Relaxed crystal structures

Na3Sr2SbO6 (C2/m), relaxed in r2SCAN:
{"group": "C2/m", "cell": {"a": 5.994, "b": 10.556, "c": 5.835, "beta": 109.57}, "sites": [["Na", "2a", 0, 0, 0], ["Na", "4g", 0, 0.3565, 0], ["Sr", "4h", 0, 0.1686, 0.5], ["Sb", "2d", 0, 0.5, 0.5], ["O", "4i", 0.2857, 0, 0.7045], ["O", "8j", 0.2063, 0.3633, 0.7168]]}

Na3Sr2SbO6 (Fddd), relaxed in r2SCAN:
{"group": "Fddd", "origin": 2, "cell": {"a": 6.781, "b": 9.802, "c": 20.767}, "sites": [["Sb", "8a", 0.125, 0.125, 0.125], ["Na", "8b", 0.125, 0.125, 0.625], ["Sr", "16g", 0.125, 0.125, 0.2934], ["Na", "16g", 0.125, 0.125, 0.4538], ["O", "16f", 0.125, 0.3311, 0.125], ["O", "32h", 0.3391, 0.1291, 0.1944]]}

Li2SrPbO4 (I-42m), relaxed in r2SCAN:
{"group": "I-42m", "cell": {"a": 5.496, "c": 6.965}, "sites": [["Li", "4d", 0, 0.5, 0.25], ["Sr", "2a", 0, 0, 0], ["Pb", "2b", 0, 0, 0.5], ["O", "8i", 0.218, 0.218, 0.3274]]}

SrLaInO4 (Pmc21), relaxed in r2SCAN:
{"group": "Pmc2_1", "cell": {"a": 3.494, "b": 6.046, "c": 10.039}, "sites": [["In", "2a", 0, 0.7516, 0], ["Sr", "2b", 0.5, 0.8255, 0.3201], ["La", "2b", 0.5, 0.6754, 0.6755], ["O", "2b", 0.5, 0.985, 0.0494], ["O", "2b", 0.5, 0.5208, 0.9557], ["O", "2a", 0, 0.1292, 0.2993], ["O", "2a", 0, 0.394, 0.6949]]}
